Relaxed surfaces of La3Sb2S (P-3m1)

Miller indices refer to the conventional cell with roughly a = 4.4 Å, c = 11.1 Å. A slab's termination, or an adsorbate's site, needn't be the most stable one. Unless it was free, the lattice is the bulk crystal's, which may come from another functional.

A (10-12) slab (12 La, 4 S and 8 Sb atoms), relaxed in r2SCAN+rVV10:
24
Lattice="4.4713 0 0 0 13.367 0 0 0 25.3392" pbc="T T F"
Sb 2.236 6.532 7.695
Sb 2.236 11.244 7.832
La 0 8.906 7.902
La 0 4.241 8.019
S 2.236 2.159 8.096
La 0 0.091 8.287
La 2.236 6.649 11.012
Sb 0 8.962 11.04
La 2.236 1.995 11.109
Sb 0 4.315 11.111
La 2.236 11.263 11.175
S 0 13.314 11.151
Sb 2.236 6.714 14.228
La 0 9.035 14.23
S 2.236 11.082 14.188
La 0 13.134 14.164
Sb 2.236 2.068 14.299
La 0 4.381 14.327
La 2.236 10.938 17.053
S 0 8.87 17.243
La 2.236 6.788 17.32
La 2.236 2.124 17.437
Sb 0 13.152 17.507
Sb 0 4.498 17.644

A (10-12) slab with S2 beyond the crystal's formula (24 La, 10 S and 16 Sb atoms), relaxed in r2SCAN+rVV10:
50
Lattice="4.4713 0 0 0 26.734 0 0 0 28.4953" pbc="T T F"
Sb 2.236 6.461 7.696
La 0 8.77 7.806
Sb 2.236 11.065 7.798
La 0 4.077 7.917
La 0 13.38 8.088
S 2.236 2.361 8.203
S 2.236 15.044 8.19
La 2.236 15.556 10.921
La 2.236 1.917 10.957
La 2.236 6.574 10.97
Sb 0 8.909 10.98
S 0 13.309 11.035
Sb 0 17.834 10.971
Sb 0 4.242 11.059
La 2.236 11.193 11.057
Sb 0 22.41 11.109
La 2.236 20.112 11.155
S 0 26.59 11.34
La 2.236 24.597 11.504
S 2.236 11.075 14.097
La 0 13.143 14.081
La 0 4.393 14.248
Sb 2.236 6.714 14.238
La 0 8.984 14.168
Sb 2.236 15.419 14.164
La 0 17.76 14.248
Sb 2.236 2.072 14.257
Sb 2.236 20.101 14.331
La 0 26.536 14.328
La 0 22.377 14.415
S 2.236 24.445 14.398
La 2.236 10.923 16.992
S 0 8.93 17.155
La 2.236 15.408 17.34
Sb 0 4.544 17.436
Sb 0 13.11 17.386
La 2.236 24.327 17.438
La 2.236 2.212 17.525
La 2.236 6.869 17.538
Sb 0 17.687 17.525
S 0 22.211 17.46
Sb 0 26.611 17.515
La 2.236 19.964 17.575
S 2.236 6.425 20.292
S 2.236 20.477 20.305
La 0 22.14 20.408
La 0 4.709 20.578
La 0 0.016 20.689
Sb 2.236 24.456 20.697
Sb 2.236 2.325 20.8

A (10-12) slab with La2S2 beyond the crystal's formula (14 La, 6 S and 8 Sb atoms), relaxed in r2SCAN+rVV10:
28
Lattice="4.4713 0 0 0 13.367 0 0 0 31.6514" pbc="T T F"
La 0 3.637 7.983
S 2.236 2.11 8.112
Sb 0 4.311 10.933
Sb 0 9.005 10.982
La 2.236 1.864 11.076
La 2.236 6.743 11.067
S 0 13.227 11.268
La 2.236 11.211 11.447
Sb 2.236 2.073 14.224
La 0 4.387 14.223
Sb 2.236 6.71 14.185
La 0 9.013 14.339
S 2.236 11.065 14.309
La 0 13.128 14.268
S 0 8.845 17.342
La 2.236 10.896 17.312
La 2.236 2.155 17.428
Sb 0 4.47 17.428
La 2.236 6.782 17.383
Sb 0 13.2 17.466
La 0 8.699 20.205
S 2.236 6.682 20.383
La 0 4.679 20.575
La 0 13.167 20.585
Sb 2.236 2.232 20.719
Sb 2.236 10.905 20.67
S 0 4.433 23.54
La 2.236 2.905 23.669
